Relaxed structures from a DFT study of H on N's site at the threading mixed (a+c) dislocation in GaN (P63mc)

They can include metastable forms and reference structures, such as a clean host or a free molecule. Learned potentials proposed many of the starting structures, and made any amorphous part.

The defect in the dipole's cell (Ga336HN335, charge +1, net moment 1 μB), relaxed in r2SCAN:
672
Lattice="19.2073 -19.3712 2.4399 18.9034 19.3712 -3.2153 0 0 10.3674" pbc="T T T"
N 13.794 11.979 -2.032
N 21.724 9.212 -1.767
N 17.002 11.969 -1.803
N 23.355 11.994 -1.782
N 20.2 11.976 -1.727
N 15.623 14.81 -1.704
N 18.795 14.757 -1.609
N 21.956 14.761 -1.612
Ga 28.036 7.461 -1.523
Ga 13.717 10.108 -1.48
Ga 26.455 10.17 -1.377
N 20.649 17.537 -1.402
N 17.477 17.563 -1.396
Ga 15.31 7.267 -1.347
Ga 26.61 4.721 -1.154
Ga 24.913 7.429 -1.212
Ga 16.921 10.096 -1.227
Ga 23.31 10.16 -1.174
Ga 15.399 12.919 -1.23
Ga 24.952 12.921 -1.178
Ga 18.557 7.34 -1.123
Ga 21.761 7.387 -1.085
Ga 20.133 10.126 -1.125
Ga 18.613 12.889 -1.081
Ga 21.799 12.906 -1.067
Ga 23.499 4.654 -0.959
Ga 20.329 4.611 -0.92
Ga 17.234 15.684 -0.937
Ga 20.405 15.671 -0.902
Ga 28.567 2.08 -0.827
Ga 22.277 1.873 -0.662
Ga 25.426 1.931 -0.741
Ga 19.103 18.45 -0.682
Ga 35.339 0.959 -0.614
Ga 32.211 1.198 -0.609
Ga 19.125 1.824 -0.638
N 32.549 4.755 -0.398
N 7.081 4.652 -0.266
Ga 12.845 0.542 -0.126
Ga 34.157 3.756 -0.122
N 10.357 4.582 -0.092
Ga 9.882 0.848 0.04
N 8.865 7.409 -0.04
Ga 3.573 0.924 0.067
Ga 6.735 0.919 0.052
N 10.534 10.219 0.147
Ga 16.779 -3.799 0.303
Ga 5.445 3.703 0.275
Ga 8.655 3.671 0.347
N 29.553 4.799 0.25
N 12.123 7.322 0.259
N 13.732 4.401 0.432
N 27.98 7.475 0.415
N 31.819 -4.595 0.504
Ga 7.211 6.479 0.468
N 13.749 10.136 0.496
Ga 11.928 3.576 0.575
N 15.34 7.265 0.626
N 26.41 10.188 0.566
N 12.202 -4.77 0.718
Ga 31.179 4.066 0.714
Ga 10.427 6.417 0.668
N 24.892 7.422 0.733
N 16.934 10.105 0.739
N 15.408 12.94 0.745
Ga 15.395 -6.589 0.82
N 26.59 4.695 0.787
N 18.572 7.323 0.839
N 20.127 10.131 0.831
N 23.286 10.169 0.776
N 24.904 12.952 0.77
N 10.647 -7.435 0.875
Ga 31.388 -6.388 0.917
N 17.124 4.498 0.932
Ga 29.605 6.615 0.865
N 21.761 7.376 0.869
Ga 12.087 9.196 0.924
N 18.598 12.91 0.88
N 21.767 12.93 0.887
N 33.501 -1.709 1.04
N 20.355 4.58 1.04
N 23.512 4.63 0.991
Ga 28.021 9.281 1.048
N 17.197 15.719 1.027
N 28.633 2.013 1.111
Ga 13.677 6.283 1.052
N 20.359 15.706 1.053
N 7.559 -7.383 1.234
Ga 13.843 -4.058 1.178
N 25.466 1.895 1.214
Ga 15.303 9.144 1.244
Ga 13.761 11.975 1.194
Ga 12.279 -6.58 1.325
N 9.232 -4.662 1.266
N 30.278 -0.535 1.32
N 35.348 1.015 1.347
N 32.228 1.308 1.315
N 15.999 1.642 1.347
N 19.153 1.781 1.321
N 22.311 1.84 1.295
Ga 26.501 6.54 1.295
Ga 24.885 9.253 1.337
N 19.059 18.492 1.272
Ga 33.245 -3.609 1.371
Ga 28.183 3.84 1.378
Ga 16.961 6.388 1.423
Ga 18.529 9.187 1.434
Ga 16.974 11.958 1.414
Ga 10.696 -9.235 1.488
N 6.176 -4.604 1.504
N 27.295 -0.797 1.482
Ga 23.37 6.485 1.508
Ga 21.728 9.224 1.465
Ga 20.184 11.97 1.5
Ga 23.356 11.993 1.452
Ga 15.569 14.766 1.514
N 11.2 -1.98 1.562
N 21.052 -0.961 1.631
N 24.197 -0.91 1.573
Ga 15.581 3.515 1.58
Ga 25.12 3.749 1.649
Ga 20.194 6.447 1.552
Ga 18.76 14.735 1.617
Ga 21.933 14.747 1.62
N 8.063 -1.843 1.69
N 14.752 -1.364 1.696
N 17.884 -1.055 1.707
Ga 18.799 3.651 1.737
Ga 21.985 3.703 1.749
Ga 9.171 -6.499 1.776
Ga 10.834 -3.818 1.847
N 29.317 -3.479 1.813
N 4.908 -1.826 1.775
Ga 35.152 -0.874 1.775
Ga 32.098 -0.641 1.841
N 12.826 0.576 1.804
N 34.134 3.844 1.812
Ga 17.458 17.53 1.828
Ga 20.623 17.515 1.826
N 22.993 -3.706 1.905
N 26.17 -3.655 1.916
Ga 27.116 1.065 1.922
N 19.851 -3.749 1.996
N 3.598 0.948 2.022
N 6.76 0.948 2.006
N 9.896 0.891 1.991
Ga 23.941 0.963 1.999
Ga 30.334 1.415 1.96
N 23.068 -14.719 2.132
N 24.809 -6.454 2.143
Ga 7.778 -3.702 2.139
Ga 28.954 -1.658 2.128
Ga 17.653 0.832 2.092
Ga 20.785 0.914 2.053
Ga 33.835 1.991 2.136
N 19.892 -14.726 2.195
N 21.614 -6.49 2.167
N 16.759 -3.883 2.239
Ga 14.647 0.58 2.245
N 5.471 3.729 2.233
N 21.626 -11.981 2.269
N 24.829 -11.958 2.26
N 20.087 -9.253 2.347
N 23.267 -9.223 2.253
N 26.493 -9.179 2.329
N 28.066 -6.372 2.325
Ga 4.654 -3.686 2.271
Ga 22.679 -1.835 2.34
Ga 25.83 -1.774 2.287
N 8.686 3.709 2.309
N 16.763 -14.678 2.377
N 18.465 -11.98 2.423
N 18.467 -6.543 2.355
Ga 19.53 -1.883 2.416
Ga 12.872 -1.393 2.402
Ga 9.707 -0.996 2.39
N 7.236 6.501 2.429
Ga 19.613 -18.453 2.544
Ga 16.376 -2.037 2.521
Ga 3.362 -0.918 2.509
Ga 6.529 -0.923 2.463
N 11.96 3.606 2.533
N 31.068 3.768 2.531
N 16.933 -9.265 2.606
Ga 24.625 -4.577 2.617
N 10.463 6.442 2.635
Ga 21.475 -15.682 2.732
N 15.328 -11.949 2.738
Ga 21.463 -4.624 2.661
Ga 27.92 -4.438 2.671
Ga 11.561 1.707 2.723
Ga 2.049 1.849 2.748
Ga 8.386 1.826 2.737
Ga 5.216 1.858 2.725
Ga 18.332 -15.684 2.84
Ga 23.231 -7.368 2.824
N 15.338 -6.564 2.759
Ga 18.373 -4.687 2.839
Ga 32.68 4.694 2.846
N 29.544 6.554 2.8
Ga 20.059 -12.922 2.939
Ga 23.223 -12.901 2.857
Ga 21.694 -10.153 2.931
Ga 24.877 -10.113 2.913
Ga 20.081 -7.415 2.934
Ga 26.443 -7.301 2.888
N 31.405 -6.377 2.884
N 12.117 9.208 2.897
N 13.787 -9.243 2.998
N 13.725 -3.778 2.996
Ga 7.101 4.625 2.956
N 13.733 6.302 3.03
N 27.972 9.251 2.988
Ga 18.548 -10.171 3.107
Ga 28.086 -10.102 3.06
Ga 10.359 4.539 3.12
Ga 16.932 -12.9 3.167
N 12.202 -11.898 3.182
Ga 16.964 -7.446 3.22
Ga 29.682 -7.275 3.211
N 26.45 6.492 3.238
Ga 8.851 7.393 3.176
N 15.316 9.169 3.213
N 13.725 12.074 3.16
N 12.216 -6.526 3.264
Ga 15.312 -4.725 3.317
N 33.233 -3.569 3.341
N 28.098 3.741 3.318
N 24.858 9.235 3.283
Ga 15.411 -10.149 3.433
N 10.64 -9.206 3.429
N 16.981 6.378 3.388
N 18.537 9.19 3.394
N 21.72 9.214 3.417
Ga 10.489 10.209 3.363
N 16.975 11.986 3.38
N 23.351 11.995 3.401
N 15.532 3.523 3.524
Ga 29.684 4.762 3.469
N 20.183 6.426 3.508
N 23.339 6.453 3.458
Ga 12.079 7.302 3.468
N 20.189 11.98 3.457
N 15.51 14.827 3.479
Ga 13.825 -12.813 3.574
Ga 31.677 -4.622 3.634
N 25.063 3.695 3.595
N 18.76 14.76 3.576
N 21.944 14.762 3.573
Ga 13.839 -7.446 3.659
N 9.11 -6.459 3.719
N 35.124 -0.834 3.727
N 18.762 3.622 3.696
N 21.94 3.661 3.702
Ga 13.759 4.419 3.663
Ga 28.037 7.461 3.657
Ga 13.688 10.153 3.707
N 10.737 -3.735 3.781
N 32.104 -0.62 3.767
Ga 15.301 7.283 3.837
Ga 26.453 10.171 3.806
N 20.644 17.536 3.782
N 17.471 17.563 3.786
Ga 12.268 -10.106 3.856
N 27.072 1.016 3.885
N 30.277 1.294 3.91
Ga 12.351 -4.725 3.965
N 17.608 0.791 4.041
N 20.737 0.865 4.006
N 23.889 0.912 3.955
Ga 26.615 4.722 4.026
Ga 24.913 7.429 3.971
Ga 16.911 10.108 3.958
Ga 23.308 10.16 4.01
Ga 15.369 12.933 3.969
Ga 24.949 12.921 4.005
Ga 10.713 -7.413 4.12
N 7.709 -3.653 4.085
N 28.881 -1.71 4.069
N 33.811 2.063 4.094
Ga 17.079 4.552 4.145
Ga 18.553 7.345 4.06
Ga 21.759 7.389 4.099
Ga 20.129 10.129 4.059
Ga 18.6 12.891 4.106
Ga 21.793 12.907 4.118
N 4.598 -3.646 4.222
N 25.786 -1.823 4.245
N 14.61 0.551 4.178
Ga 23.5 4.655 4.224
Ga 17.196 15.692 4.25
N 22.634 -1.885 4.294
Ga 33.492 -1.752 4.273
N 12.82 -1.322 4.337
N 9.648 -0.943 4.349
Ga 28.607 2.083 4.349
Ga 20.328 4.613 4.264
Ga 20.389 15.672 4.281
N 19.482 -1.938 4.37
N 6.47 -0.875 4.418
Ga 25.436 1.935 4.44
N 19.632 -18.422 4.5
Ga 7.584 -7.381 4.475
Ga 9.261 -4.687 4.51
N 16.376 -2.115 4.47
N 3.309 -0.876 4.463
Ga 30.316 -0.601 4.536
Ga 32.167 1.214 4.543
Ga 19.126 1.826 4.546
Ga 22.282 1.874 4.521
Ga 19.099 18.448 4.503
N 21.422 -4.664 4.612
N 24.62 -4.609 4.576
Ga 35.333 0.954 4.565
Ga 15.977 1.717 4.569
N 21.494 -15.658 4.686
Ga 6.168 -4.618 4.741
N 27.96 -4.457 4.696
Ga 27.306 -0.766 4.701
N 11.498 1.792 4.68
N 1.997 1.889 4.702
N 5.17 1.899 4.68
N 8.346 1.876 4.694
N 18.338 -15.651 4.789
N 23.236 -12.883 4.812
N 23.218 -7.38 4.781
N 18.299 -4.744 4.783
Ga 11.148 -2.068 4.795
Ga 24.178 -0.872 4.799
N 32.605 4.818 4.778
N 20.055 -12.905 4.888
N 21.684 -10.149 4.882
N 24.889 -10.104 4.872
N 20.04 -7.433 4.881
N 26.462 -7.304 4.854
Ga 8.032 -1.877 4.917
Ga 14.726 -1.282 4.934
Ga 17.865 -0.993 4.929
Ga 21.03 -0.92 4.858
N 7.082 4.653 4.918
N 28.115 -10.095 5.028
Ga 4.88 -1.848 5.004
N 16.906 -12.874 5.109
N 18.515 -10.169 5.051
Ga 22.984 -3.669 5.126
Ga 26.19 -3.605 5.101
Ga 12.845 0.542 5.058
Ga 34.167 3.762 5.057
N 10.357 4.585 5.092
N 8.867 7.415 5.145
N 16.898 -7.474 5.163
N 29.724 -7.273 5.182
Ga 19.843 -3.708 5.228
Ga 29.51 -3.299 5.203
Ga 9.882 0.848 5.223
Ga 6.735 0.919 5.236
Ga 18.092 -17.515 5.255
N 15.195 -4.815 5.254
Ga 3.573 0.924 5.251
N 10.535 10.24 5.338
Ga 19.951 -14.759 5.428
Ga 23.107 -14.745 5.361
N 15.359 -10.162 5.373
Ga 21.616 -6.46 5.399
Ga 24.797 -6.417 5.37
N 29.528 4.835 5.414
N 12.123 7.329 5.443
N 13.765 -12.84 5.512
Ga 21.66 -11.989 5.501
Ga 24.841 -11.964 5.484
Ga 23.275 -9.208 5.482
Ga 26.481 -9.165 5.543
Ga 28.044 -6.322 5.506
N 31.242 -4.354 5.489
Ga 16.783 -3.798 5.485
Ga 5.446 3.703 5.459
Ga 8.655 3.672 5.53
Ga 16.854 -14.719 5.62
Ga 20.117 -9.241 5.584
N 13.765 -7.48 5.598
Ga 18.491 -6.511 5.595
N 13.73 4.405 5.614
N 27.971 7.488 5.598
Ga 18.524 -11.993 5.662
Ga 7.213 6.481 5.652
N 13.741 10.164 5.674
N 26.407 10.193 5.75
N 12.206 -10.134 5.795
Ga 16.986 -9.268 5.846
Ga 11.928 3.578 5.759
Ga 31.194 4.215 5.816
N 15.336 7.273 5.807
N 12.203 -4.768 5.902
Ga 10.429 6.42 5.851
N 24.891 7.423 5.916
N 16.932 10.112 5.921
N 15.408 12.956 5.933
Ga 15.405 -11.971 5.975
Ga 15.397 -6.586 6.003
N 26.588 4.698 5.968
Ga 29.596 6.642 6.046
N 18.57 7.326 6.022
N 20.126 10.132 6.015
N 23.285 10.17 5.959
N 24.903 12.953 5.953
N 10.646 -7.433 6.059
Ga 31.27 -6.29 6.062
N 17.123 4.501 6.114
N 21.761 7.376 6.052
Ga 12.09 9.206 6.106
N 18.597 12.912 6.064
N 21.766 12.93 6.07
Ga 13.847 -9.267 6.241
N 33.506 -1.675 6.225
N 20.355 4.581 6.223
N 23.513 4.629 6.175
Ga 13.677 6.287 6.235
Ga 28.018 9.291 6.233
N 17.189 15.724 6.204
N 20.356 15.707 6.235
N 30.404 -1.365 6.31
N 28.706 2.013 6.313
Ga 12.276 -11.927 6.424
N 7.557 -7.382 6.417
N 9.23 -4.661 6.449
Ga 13.844 -4.057 6.36
N 25.485 1.895 6.398
Ga 15.298 9.155 6.423
Ga 13.742 12.022 6.365
Ga 12.279 -6.579 6.508
N 35.34 1.005 6.524
N 32.132 1.211 6.503
N 16 1.643 6.53
N 19.155 1.782 6.504
N 22.318 1.84 6.478
Ga 28.183 3.851 6.546
Ga 26.499 6.543 6.478
Ga 24.884 9.255 6.52
N 19.056 18.492 6.456
Ga 33.17 -3.535 6.572
Ga 16.959 6.391 6.605
Ga 18.527 9.189 6.617
Ga 21.727 9.224 6.648
Ga 16.971 11.964 6.6
Ga 23.355 11.994 6.636
Ga 10.695 -9.233 6.671
N 6.171 -4.603 6.688
N 11.199 -1.98 6.745
N 27.306 -0.797 6.661
Ga 20.193 6.448 6.735
Ga 23.37 6.485 6.692
Ga 20.182 11.971 6.684
Ga 15.544 14.783 6.701
N 21.053 -0.958 6.814
N 24.2 -0.907 6.754
Ga 15.584 3.516 6.765
Ga 25.121 3.75 6.832
Ga 18.754 14.739 6.799
Ga 21.931 14.748 6.802
N 8.062 -1.843 6.874
N 14.753 -1.363 6.879
N 17.885 -1.053 6.89
Ga 18.799 3.652 6.92
Ga 21.986 3.703 6.932
Ga 9.17 -6.498 6.96
Ga 10.833 -3.818 7.03
N 4.905 -1.827 6.959
Ga 35.15 -0.877 6.965
Ga 32.015 -0.704 7.041
N 12.826 0.575 6.987
N 34.111 3.802 6.992
Ga 17.451 17.531 7.013
Ga 20.62 17.515 7.009
N 22.985 -3.701 7.083
N 26.135 -3.651 7.069
H 28.843 -3.467 7.119
Ga 27.144 1.088 7.103
N 18.037 -17.467 7.209
N 19.85 -3.746 7.178
N 3.595 0.947 7.206
N 6.758 0.947 7.19
N 9.895 0.89 7.175
Ga 20.787 0.916 7.236
Ga 23.949 0.967 7.182
N 23.069 -14.719 7.316
N 24.812 -6.45 7.332
Ga 7.775 -3.702 7.323
Ga 17.655 0.833 7.275
Ga 30.475 1.903 7.286
Ga 33.812 1.937 7.298
N 19.896 -14.726 7.378
N 24.831 -11.957 7.443
N 23.269 -9.222 7.437
N 21.616 -6.487 7.351
N 16.759 -3.88 7.422
Ga 28.903 -1.546 7.386
Ga 14.647 0.581 7.429
N 5.47 3.728 7.417
N 21.628 -11.98 7.452
N 20.091 -9.251 7.531
N 26.495 -9.18 7.508
N 18.47 -6.539 7.539
N 28.071 -6.367 7.477
Ga 4.647 -3.686 7.455
Ga 22.675 -1.83 7.523
Ga 25.811 -1.766 7.471
N 8.685 3.708 7.493
N 16.776 -14.672 7.565
N 18.472 -11.976 7.608
Ga 19.53 -1.881 7.599
Ga 12.873 -1.394 7.586
Ga 9.707 -0.996 7.573
Ga 6.527 -0.924 7.647
N 31.041 3.781 7.63
N 7.236 6.5 7.612
Ga 19.611 -18.454 7.727
Ga 16.377 -2.035 7.704
Ga 3.359 -0.919 7.693
N 11.96 3.604 7.717
N 16.941 -9.255 7.788
Ga 21.457 -4.622 7.844
Ga 24.589 -4.576 7.802
N 10.463 6.437 7.817
Ga 21.477 -15.682 7.916
N 15.348 -11.926 7.918
N 15.34 -6.56 7.942
Ga 27.689 -4.527 7.891
Ga 11.561 1.705 7.906
Ga 2.045 1.848 7.931
Ga 8.385 1.825 7.921
Ga 5.214 1.857 7.909
Ga 18.336 -15.686 8.023
Ga 23.225 -12.901 8.041
Ga 23.23 -7.369 8.01
N 31.4 -6.271 8.039
Ga 18.372 -4.684 8.023
Ga 32.687 4.66 8.042
N 29.545 6.546 7.983
Ga 20.062 -12.922 8.123
Ga 21.696 -10.153 8.114
Ga 24.877 -10.114 8.096
Ga 20.082 -7.413 8.118
Ga 26.443 -7.317 8.071
Ga 7.1 4.623 8.139
N 12.124 9.195 8.079
Ga 28.092 -10.095 8.247
N 13.791 -9.238 8.181
N 13.725 -3.776 8.178
N 13.735 6.294 8.214
N 27.974 9.249 8.172
Ga 18.551 -10.168 8.29
Ga 10.358 4.536 8.304
Ga 16.939 -12.896 8.351
N 12.209 -11.889 8.368
Ga 16.968 -7.439 8.404
Ga 29.719 -7.24 8.4
N 12.217 -6.523 8.448
N 26.45 6.49 8.421
Ga 8.852 7.39 8.359
N 15.339 9.138 8.393
Ga 15.312 -4.722 8.501
N 33.209 -3.538 8.512
N 28.096 3.743 8.491
N 24.86 9.234 8.466
Ga 10.499 10.203 8.541
Ga 15.421 -10.134 8.617
N 10.639 -9.201 8.612
N 16.989 6.368 8.571
N 23.341 6.451 8.642
N 18.546 9.182 8.577
N 15.534 3.519 8.708
Ga 29.666 4.776 8.688
N 20.187 6.423 8.691
Ga 12.08 7.293 8.651
Ga 13.851 -12.768 8.762
Ga 13.841 -7.441 8.842
N 25.062 3.692 8.778
Ga 13.759 4.414 8.847
N 9.109 -6.458 8.903
N 35.115 -0.828 8.918
N 18.764 3.618 8.879
N 21.94 3.659 8.886
Ga 12.269 -10.095 9.038
Ga 31.581 -4.495 9.013
N 10.737 -3.734 8.965
N 32.062 -0.621 8.975
Ga 12.351 -4.722 9.148
N 23.883 0.908 9.137
N 27.056 1.001 9.054
N 30.282 1.351 9.103
N 17.607 0.789 9.225
N 20.734 0.863 9.189
N 33.822 2.056 9.248
Ga 10.713 -7.409 9.303
N 7.709 -3.652 9.268
N 28.891 -1.711 9.277
Ga 17.082 4.547 9.33
N 4.596 -3.645 9.405
N 25.772 -1.835 9.422
Ga 33.477 -1.753 9.449
N 14.609 0.55 9.361
N 22.625 -1.888 9.476
N 12.819 -1.322 9.521
N 9.648 -0.943 9.532
N 19.478 -1.94 9.554
N 3.308 -0.876 9.647
N 6.469 -0.875 9.602
N 19.626 -18.424 9.683
Ga 7.583 -7.378 9.659
Ga 9.26 -4.685 9.694
N 16.374 -2.116 9.654
N 21.408 -4.668 9.795
N 24.582 -4.616 9.759
N 27.78 -4.548 9.807
Ga 30.29 -0.544 9.774
Ga 15.976 1.716 9.753
N 21.49 -15.66 9.87
Ga 6.167 -4.617 9.924
Ga 27.275 -0.772 9.919
N 11.498 1.791 9.864
N 1.997 1.889 9.885
N 5.17 1.899 9.863
N 8.346 1.875 9.877
N 18.331 -15.656 9.973
N 23.233 -12.886 9.995
N 23.212 -7.387 9.964
N 26.457 -7.33 10.037
N 18.293 -4.748 9.967
Ga 11.147 -2.068 9.979
Ga 21.025 -0.921 10.043
Ga 24.168 -0.875 9.989
N 20.05 -12.908 10.072
N 21.68 -10.153 10.066
N 24.885 -10.112 10.055
N 20.035 -7.438 10.065
Ga 8.031 -1.876 10.101
Ga 14.724 -1.283 10.117
Ga 17.862 -0.994 10.113
N 18.51 -10.176 10.236
N 28.119 -10.096 10.213
Ga 4.879 -1.848 10.188
N 16.895 -12.89 10.294
N 16.894 -7.48 10.347
Ga 22.962 -3.672 10.319
Ga 26.129 -3.612 10.333
Ga 29.366 -3.51 10.277
Ga 18.085 -17.519 10.439
N 29.755 -7.256 10.376
N 15.192 -4.817 10.438
Ga 19.834 -3.71 10.414
Ga 23.104 -14.747 10.545
Ga 19.945 -14.762 10.613
N 15.353 -10.175 10.559
Ga 21.611 -6.464 10.583
Ga 24.791 -6.425 10.553
N 13.753 -12.873 10.702
Ga 21.656 -11.992 10.685
Ga 24.838 -11.969 10.669
Ga 23.272 -9.213 10.667
Ga 26.476 -9.18 10.734
Ga 28.029 -6.36 10.723
Ga 16.837 -14.739 10.801
Ga 18.516 -12.002 10.846
Ga 20.113 -9.246 10.768
N 13.764 -7.483 10.782
Ga 18.487 -6.515 10.78
N 12.205 -10.14 10.977
Ga 16.981 -9.275 11.032
Ga 15.397 -11.985 11.166
Ga 13.845 -9.27 11.426
Ga 12.275 -11.93 11.612
N 18.04 -17.467 12.392
